Relaxed structures: P63/mmc Mo2GaC(0001) on Pm-3m LaAlO3(110)

10 cells of Mo2GaC(0001) on 4 of LaAlO3(110), with [1-100] along [1-10]; the film is strained by +1.2% and −0.9% in the plane and −0.2% along its normal. The learned potential PET-MAD placed the film on the substrate, for up to three pairs of terminations. DFT then relaxed up to 6 Å on each side of the interface, with the rest of the substrate held and the rest of the film rigid, and the same atoms of each slab alone.

The interface (28 Al, 20 C, 20 Ga, 28 La, 40 Mo and 84 O atoms), relaxed in r2SCAN+rVV10:
220
Lattice="0 5.3384 0 -15.0994 0 0 0 0 44.8" pbc="T T F"
O -13.211 4.324 6.999
O -9.436 4.324 6.999
O -5.662 4.324 6.999
O -1.887 4.324 6.999
O -11.324 2.528 7.9
O -7.549 2.528 7.9
O -3.774 2.528 7.9
O 0.001 2.528 7.9
La -11.324 5.275 7.964
La -7.549 5.275 7.964
La -3.774 5.275 7.964
La 0.001 5.275 7.964
Al -13.21 2.824 8.073
Al -9.435 2.824 8.073
Al -5.661 2.824 8.073
Al -1.886 2.824 8.073
O -13.21 1.278 9.208
O -9.435 1.278 9.208
O -5.661 1.278 9.208
O -1.886 1.278 9.208
O -13.212 3.895 9.525
O -9.437 3.895 9.525
O -5.662 3.895 9.525
O -1.887 3.895 9.525
Al -13.211 0.003 10.683
O -11.324 0.019 10.683
Al -9.436 0.003 10.683
O -7.549 0.019 10.683
Al -5.661 0.003 10.683
O -3.775 0.019 10.683
Al -1.887 0.003 10.683
O 0 0.019 10.683
La -11.326 2.647 10.709
La -7.551 2.647 10.709
La -3.777 2.647 10.709
La -0.002 2.647 10.709
O -13.211 1.38 11.977
O -9.436 1.38 11.977
O -5.662 1.38 11.977
O -1.887 1.38 11.977
O -13.21 4.064 12.091
O -9.435 4.064 12.091
O -5.66 4.064 12.091
O -1.885 4.064 12.091
La -11.325 0 13.359
La -7.55 0 13.359
La -3.775 0 13.359
La 0 0 13.359
Al -13.212 2.669 13.359
O -11.325 2.669 13.359
Al -9.437 2.669 13.359
O -7.55 2.669 13.359
Al -5.662 2.669 13.359
O -3.775 2.669 13.359
Al -1.887 2.669 13.359
O 0 2.669 13.359
O -13.212 1.335 14.694
O -9.437 1.335 14.694
O -5.662 1.335 14.694
O -1.887 1.335 14.694
O -13.212 4.004 14.694
O -9.437 4.004 14.694
O -5.662 4.004 14.694
O -1.887 4.004 14.694
Al -13.212 0 16.028
O -11.325 0 16.028
Al -9.437 0 16.028
O -7.55 0 16.028
Al -5.662 0 16.028
O -3.775 0 16.028
Al -1.887 0 16.028
O 0 0 16.028
La -11.325 2.669 16.028
La -7.55 2.669 16.028
La -3.775 2.669 16.028
La 0 2.669 16.028
O -13.212 1.335 17.363
O -9.437 1.335 17.363
O -5.662 1.335 17.363
O -1.887 1.335 17.363
O -13.212 4.004 17.363
O -9.437 4.004 17.363
O -5.662 4.004 17.363
O -1.887 4.004 17.363
La -11.325 0 18.698
La -7.55 0 18.698
La -3.775 0 18.698
La 0 0 18.698
Al -13.212 2.669 18.698
O -11.325 2.669 18.698
Al -9.437 2.669 18.698
O -7.55 2.669 18.698
Al -5.662 2.669 18.698
O -3.775 2.669 18.698
Al -1.887 2.669 18.698
O 0 2.669 18.698
O -13.178 4.07 19.954
O -9.471 4.07 19.954
O -5.627 1.326 20.057
O -1.923 1.326 20.056
O -13.209 1.395 20.089
O -9.44 1.395 20.089
O -5.643 3.993 20.054
O -1.906 3.992 20.055
O -15.082 0.002 21.287
O -7.568 0.002 21.287
La -11.325 2.671 21.3
O -11.325 0.054 21.369
La -7.55 2.65 21.367
La 0 2.65 21.367
La -3.775 2.659 21.361
Al -13.222 5.323 21.367
Al -9.427 5.323 21.367
Al -5.699 5.319 21.402
Al -1.851 5.319 21.402
O -3.775 5.308 21.466
O -13.205 3.829 22.516
O -9.444 3.829 22.516
O -5.765 1.313 22.771
O -1.784 1.313 22.771
O -5.819 3.983 22.755
O -1.73 3.983 22.755
O -13.279 1.247 22.857
O -9.37 1.247 22.857
O -3.775 2.644 23.77
La -11.324 0.032 23.997
La -3.775 0.052 24.025
Al -13.197 2.745 24.032
Al -9.452 2.745 24.031
La -7.54 0.015 24.141
La -0.009 0.015 24.14
Al -5.637 2.674 24.077
Al -1.913 2.674 24.077
O -11.325 2.527 24.244
O -15.044 2.573 24.359
O -7.605 2.573 24.358
O -13.157 4.33 24.924
O -9.492 4.33 24.924
O -5.397 3.909 25.462
O -2.153 3.909 25.462
Mo -14.424 2.091 26.843
Mo -11.324 2.113 26.756
Mo -8.225 2.091 26.843
Mo -5.295 2.039 26.907
Mo -2.255 2.039 26.907
Mo -12.902 4.702 26.898
Mo -9.747 4.702 26.898
Mo -3.775 4.623 26.954
Mo -6.665 4.656 27.044
Mo -0.885 4.656 27.044
C -12.837 1.178 27.921
C -9.812 1.178 27.921
C -6.796 1.144 28.038
C -3.775 1.124 28.009
C -0.753 1.144 28.038
C -11.324 3.85 27.982
C -14.361 3.833 28.057
C -8.288 3.833 28.057
C -5.215 3.768 28.2
C -2.334 3.768 28.2
Mo -14.328 0.296 29.217
Mo -11.324 0.309 29.156
Mo -8.321 0.296 29.217
Mo -12.818 2.934 29.17
Mo -9.831 2.933 29.17
Mo -5.269 0.271 29.271
Mo -2.28 0.271 29.271
Mo -3.775 2.846 29.32
Mo -6.809 2.897 29.272
Mo -0.74 2.897 29.272
Ga -14.345 2.021 31.316
Ga -11.325 2.021 31.316
Ga -8.305 2.021 31.316
Ga -5.285 2.021 31.316
Ga -2.265 2.021 31.316
Ga -12.835 4.69 31.316
Ga -9.815 4.69 31.316
Ga -6.795 4.69 31.316
Ga -3.775 4.69 31.316
Ga -0.755 4.69 31.316
Mo -14.343 0.255 33.409
Mo -11.323 0.255 33.409
Mo -8.303 0.255 33.409
Mo -5.283 0.255 33.409
Mo -2.263 0.255 33.409
Mo -12.833 2.924 33.409
Mo -9.813 2.924 33.409
Mo -6.793 2.924 33.409
Mo -3.773 2.924 33.409
Mo -0.753 2.924 33.409
C -12.835 1.152 34.588
C -9.815 1.152 34.588
C -6.796 1.152 34.588
C -3.776 1.152 34.588
C -0.756 1.152 34.588
C -14.345 3.821 34.588
C -11.325 3.821 34.588
C -8.306 3.821 34.588
C -5.286 3.821 34.588
C -2.266 3.821 34.588
Mo -14.343 2.05 35.749
Mo -11.323 2.05 35.749
Mo -8.303 2.05 35.749
Mo -5.283 2.05 35.749
Mo -2.263 2.05 35.749
Mo -12.833 4.719 35.749
Mo -9.813 4.719 35.749
Mo -6.793 4.719 35.749
Mo -3.773 4.719 35.749
Mo -0.753 4.719 35.749
Ga -14.342 0.268 37.833
Ga -11.322 0.268 37.833
Ga -8.302 0.268 37.833
Ga -5.282 0.268 37.833
Ga -2.263 0.268 37.833
Ga -12.832 2.937 37.833
Ga -9.812 2.937 37.833
Ga -6.792 2.937 37.833
Ga -3.772 2.937 37.833
Ga -0.753 2.937 37.833

The strained slab of P63/mmc Mo2GaC(0001) alone (20 C, 20 Ga and 40 Mo atoms), relaxed in r2SCAN+rVV10:
80
Lattice="0 5.3384 0 -15.0994 0 0 0 0 24" pbc="T T F"
Mo -14.346 1.967 6.573
Mo -11.326 1.967 6.573
Mo -8.307 1.967 6.573
Mo -5.287 1.967 6.573
Mo -2.267 1.967 6.573
Mo -12.836 4.636 6.573
Mo -9.817 4.636 6.573
Mo -6.797 4.636 6.573
Mo -3.777 4.636 6.573
Mo -0.757 4.636 6.573
C -12.836 1.076 7.668
C -9.817 1.076 7.668
C -6.797 1.076 7.668
C -3.777 1.076 7.668
C -0.757 1.076 7.668
C -14.346 3.745 7.668
C -11.327 3.745 7.668
C -8.307 3.745 7.668
C -5.287 3.745 7.668
C -2.267 3.745 7.668
Mo -14.346 0.191 8.868
Mo -11.327 0.191 8.868
Mo -8.307 0.191 8.868
Mo -5.287 0.191 8.868
Mo -2.267 0.191 8.868
Mo -12.836 2.86 8.868
Mo -9.817 2.86 8.868
Mo -6.797 2.86 8.868
Mo -3.777 2.86 8.868
Mo -0.757 2.86 8.868
Ga -14.347 1.954 10.942
Ga -11.327 1.954 10.942
Ga -8.307 1.954 10.942
Ga -5.287 1.954 10.942
Ga -2.267 1.954 10.942
Ga -12.837 4.623 10.942
Ga -9.817 4.623 10.942
Ga -6.797 4.623 10.942
Ga -3.777 4.623 10.942
Ga -0.757 4.623 10.942
Mo -14.345 0.188 13.035
Mo -11.325 0.188 13.035
Mo -8.305 0.188 13.035
Mo -5.285 0.188 13.035
Mo -2.265 0.188 13.035
Mo -12.835 2.857 13.035
Mo -9.815 2.857 13.035
Mo -6.795 2.857 13.035
Mo -3.776 2.857 13.035
Mo -0.756 2.857 13.035
C -12.837 1.085 14.215
C -9.818 1.085 14.215
C -6.798 1.085 14.215
C -3.778 1.085 14.215
C -0.758 1.085 14.215
C -14.347 3.754 14.215
C -11.328 3.754 14.215
C -8.308 3.754 14.215
C -5.288 3.754 14.215
C -2.268 3.754 14.215
Mo -14.345 1.983 15.375
Mo -11.325 1.983 15.375
Mo -8.305 1.983 15.375
Mo -5.285 1.983 15.375
Mo -2.265 1.983 15.375
Mo -12.835 4.652 15.375
Mo -9.815 4.652 15.375
Mo -6.795 4.652 15.375
Mo -3.775 4.652 15.375
Mo -0.755 4.652 15.375
Ga -14.344 0.201 17.46
Ga -11.324 0.201 17.46
Ga -8.304 0.201 17.46
Ga -5.285 0.201 17.46
Ga -2.265 0.201 17.46
Ga -12.834 2.87 17.46
Ga -9.814 2.87 17.46
Ga -6.794 2.87 17.46
Ga -3.775 2.87 17.46
Ga -0.755 2.87 17.46

The interface (28 Al, 20 C, 20 Ga, 28 La, 40 Mo and 84 O atoms), relaxed in r2SCAN+rVV10:
220
Lattice="0 5.3384 0 -15.0994 0 0 0 0 44.8" pbc="T T F"
O -13.211 4.324 6.977
O -9.436 4.324 6.977
O -5.662 4.324 6.977
O -1.887 4.324 6.977
O -11.324 2.528 7.878
O -7.549 2.528 7.878
O -3.774 2.528 7.878
O 0.001 2.528 7.878
La -11.324 5.275 7.942
La -7.549 5.275 7.942
La -3.774 5.275 7.942
La 0.001 5.275 7.942
Al -13.21 2.824 8.051
Al -9.435 2.824 8.051
Al -5.661 2.824 8.051
Al -1.886 2.824 8.051
O -13.21 1.278 9.186
O -9.435 1.278 9.186
O -5.661 1.278 9.186
O -1.886 1.278 9.186
O -13.212 3.895 9.503
O -9.437 3.895 9.503
O -5.662 3.895 9.503
O -1.887 3.895 9.503
Al -13.211 0.003 10.661
O -11.324 0.019 10.662
Al -9.436 0.003 10.661
O -7.549 0.019 10.662
Al -5.661 0.003 10.661
O -3.775 0.019 10.662
Al -1.887 0.003 10.661
O 0 0.019 10.662
La -11.326 2.647 10.687
La -7.551 2.647 10.687
La -3.777 2.647 10.687
La -0.002 2.647 10.687
O -13.211 1.38 11.955
O -9.436 1.38 11.955
O -5.662 1.38 11.955
O -1.887 1.38 11.955
O -13.21 4.064 12.07
O -9.435 4.064 12.07
O -5.66 4.064 12.07
O -1.885 4.064 12.07
La -11.325 0 13.338
La -7.55 0 13.338
La -3.775 0 13.338
La 0 0 13.338
Al -13.212 2.669 13.338
O -11.325 2.669 13.338
Al -9.437 2.669 13.338
O -7.55 2.669 13.338
Al -5.662 2.669 13.338
O -3.775 2.669 13.338
Al -1.887 2.669 13.338
O 0 2.669 13.338
O -13.212 1.335 14.672
O -9.437 1.335 14.672
O -5.662 1.335 14.672
O -1.887 1.335 14.672
O -13.212 4.004 14.672
O -9.437 4.004 14.672
O -5.662 4.004 14.672
O -1.887 4.004 14.672
Al -13.212 0 16.007
O -11.325 0 16.007
Al -9.437 0 16.007
O -7.55 0 16.007
Al -5.662 0 16.007
O -3.775 0 16.007
Al -1.887 0 16.007
O 0 0 16.007
La -11.325 2.669 16.007
La -7.55 2.669 16.007
La -3.775 2.669 16.007
La 0 2.669 16.007
O -13.212 1.335 17.341
O -9.437 1.335 17.341
O -5.662 1.335 17.341
O -1.887 1.335 17.341
O -13.212 4.004 17.341
O -9.437 4.004 17.341
O -5.662 4.004 17.341
O -1.887 4.004 17.341
La -11.325 0 18.676
La -7.55 0 18.676
La -3.775 0 18.676
La 0 0 18.676
Al -13.212 2.669 18.676
O -11.325 2.669 18.676
Al -9.437 2.669 18.676
O -7.55 2.669 18.676
Al -5.662 2.669 18.676
O -3.775 2.669 18.676
Al -1.887 2.669 18.676
O 0 2.669 18.676
O -13.182 4.04 19.98
O -9.466 4.046 19.966
O -5.631 4.047 19.966
O -1.915 4.041 19.978
O -13.223 1.373 20.071
O -9.433 1.372 20.057
O -5.664 1.373 20.057
O -1.875 1.375 20.072
La -7.55 2.646 21.342
La -11.338 2.672 21.33
La -3.757 2.671 21.328
O -15.098 5.295 21.322
Al -9.438 5.327 21.338
O -7.548 5.319 21.306
Al -5.659 5.328 21.337
O -11.333 0.057 21.378
O -3.762 0.058 21.376
La -15.096 2.668 21.392
Al -13.232 5.325 21.365
Al -1.862 5.324 21.364
O -13.19 3.934 22.617
O -9.437 3.925 22.574
O -5.656 3.926 22.572
O -1.907 3.929 22.613
O -13.32 1.238 22.84
O -9.382 1.219 22.799
O -5.712 1.219 22.802
O -1.772 1.234 22.843
O -11.308 2.539 23.852
O -3.786 2.533 23.856
O -7.546 2.601 23.923
Al -5.657 2.707 23.947
La -11.318 0.007 23.989
La -3.77 0.003 23.982
Al -13.191 2.711 24.021
Al -9.437 2.702 23.954
Al -1.898 2.711 24.021
O -15.094 2.792 24.043
La -7.547 5.281 23.973
La -15.093 0.002 24.147
O -5.675 4.097 25.149
O -12.956 4.076 25.245
O -9.407 4.098 25.151
O -2.128 4.083 25.233
Ga -13.415 1.291 26.717
Ga -1.623 1.299 26.718
Ga -10.308 1.328 26.766
Ga -4.692 1.314 26.79
Ga -7.481 1.269 26.891
Ga -12.203 3.909 26.979
Ga -2.819 3.918 26.982
Ga -9.1 3.964 26.977
Ga -5.923 3.962 26.982
Ga -15.049 3.748 27.058
Mo -15.054 0.31 28.927
Mo -12.033 0.32 28.95
Mo -7.505 2.989 28.948
Mo -9.014 0.324 29.015
Mo -5.989 0.323 29.029
Mo -2.974 0.319 28.961
Mo -13.546 2.951 29.012
Mo -10.545 2.981 28.952
Mo -4.463 2.98 28.957
Mo -1.464 2.951 29.01
C -12.029 2.084 30.143
C -9.022 2.114 30.127
C -5.988 2.115 30.131
C -2.977 2.085 30.148
C -7.504 4.749 30.148
C -13.541 4.764 30.112
C -10.531 4.755 30.126
C -4.475 4.751 30.136
C -1.465 4.763 30.115
C -15.053 2.066 30.151
Mo -13.541 1.175 31.306
Mo -10.523 1.209 31.303
Mo -7.506 1.223 31.304
Mo -4.482 1.21 31.308
Mo -1.463 1.177 31.308
Mo -15.052 3.876 31.3
Mo -12.029 3.876 31.309
Mo -9.017 3.864 31.31
Mo -5.992 3.86 31.315
Mo -2.976 3.874 31.314
Ga -15.053 0.3 33.386
Ga -12.033 0.3 33.386
Ga -9.013 0.3 33.386
Ga -5.994 0.3 33.386
Ga -2.974 0.3 33.386
Ga -13.543 2.969 33.386
Ga -10.523 2.969 33.386
Ga -7.503 2.969 33.386
Ga -4.484 2.969 33.386
Ga -1.464 2.969 33.386
Mo -13.54 1.197 35.466
Mo -10.521 1.197 35.466
Mo -7.501 1.197 35.466
Mo -4.481 1.197 35.466
Mo -1.461 1.197 35.466
Mo -15.05 3.867 35.466
Mo -12.031 3.867 35.466
Mo -9.011 3.867 35.466
Mo -5.991 3.867 35.466
Mo -2.971 3.867 35.466
C -15.052 2.086 36.701
C -12.032 2.086 36.701
C -9.012 2.086 36.701
C -5.992 2.086 36.701
C -2.973 2.086 36.701
C -13.542 4.755 36.701
C -10.522 4.755 36.701
C -7.502 4.755 36.701
C -4.483 4.755 36.701
C -1.463 4.755 36.701
Mo -15.05 0.31 37.788
Mo -12.03 0.31 37.788
Mo -9.011 0.31 37.788
Mo -5.991 0.31 37.788
Mo -2.971 0.31 37.788
Mo -13.54 2.979 37.788
Mo -10.521 2.979 37.788
Mo -7.501 2.979 37.788
Mo -4.481 2.979 37.788
Mo -1.461 2.979 37.788

The strained slab of P63/mmc Mo2GaC(0001) alone (20 C, 20 Ga and 40 Mo atoms), relaxed in r2SCAN+rVV10:
80
Lattice="0 5.3384 0 -15.0994 0 0 0 0 24" pbc="T T F"
Ga -13.525 1.215 6.516
Ga -10.505 1.215 6.516
Ga -7.485 1.215 6.516
Ga -4.466 1.215 6.516
Ga -1.446 1.215 6.516
Ga -15.035 3.884 6.516
Ga -12.015 3.884 6.516
Ga -8.995 3.884 6.516
Ga -5.976 3.884 6.516
Ga -2.956 3.884 6.516
Mo -15.035 0.298 8.65
Mo -12.015 0.298 8.65
Mo -8.995 0.298 8.65
Mo -5.976 0.298 8.65
Mo -2.956 0.298 8.65
Mo -13.525 2.968 8.65
Mo -10.505 2.968 8.65
Mo -7.486 2.968 8.65
Mo -4.466 2.968 8.65
Mo -1.446 2.968 8.65
C -15.035 2.074 9.806
C -12.015 2.074 9.806
C -8.995 2.074 9.806
C -5.976 2.074 9.806
C -2.956 2.074 9.806
C -13.525 4.743 9.806
C -10.505 4.743 9.806
C -7.486 4.743 9.806
C -4.466 4.743 9.806
C -1.446 4.743 9.806
Mo -13.525 1.184 10.975
Mo -10.505 1.184 10.975
Mo -7.486 1.184 10.975
Mo -4.466 1.184 10.975
Mo -1.446 1.184 10.975
Mo -15.035 3.853 10.975
Mo -12.015 3.853 10.975
Mo -8.995 3.853 10.975
Mo -5.976 3.853 10.975
Mo -2.956 3.853 10.975
Ga -15.036 0.284 13.056
Ga -12.016 0.284 13.056
Ga -8.996 0.284 13.056
Ga -5.976 0.284 13.056
Ga -2.957 0.284 13.056
Ga -13.526 2.953 13.056
Ga -10.506 2.953 13.056
Ga -7.486 2.953 13.056
Ga -4.466 2.953 13.056
Ga -1.447 2.953 13.056
Mo -13.523 1.181 15.136
Mo -10.504 1.181 15.136
Mo -7.484 1.181 15.136
Mo -4.464 1.181 15.136
Mo -1.444 1.181 15.136
Mo -15.033 3.85 15.136
Mo -12.014 3.85 15.136
Mo -8.994 3.85 15.136
Mo -5.974 3.85 15.136
Mo -2.954 3.85 15.136
C -15.035 2.069 16.371
C -12.015 2.069 16.371
C -8.995 2.069 16.371
C -5.975 2.069 16.371
C -2.955 2.069 16.371
C -13.525 4.739 16.371
C -10.505 4.739 16.371
C -7.485 4.739 16.371
C -4.465 4.739 16.371
C -1.446 4.739 16.371
Mo -15.033 0.293 17.458
Mo -12.013 0.293 17.458
Mo -8.993 0.293 17.458
Mo -5.974 0.293 17.458
Mo -2.954 0.293 17.458
Mo -13.523 2.962 17.458
Mo -10.503 2.962 17.458
Mo -7.484 2.962 17.458
Mo -4.464 2.962 17.458
Mo -1.444 2.962 17.458
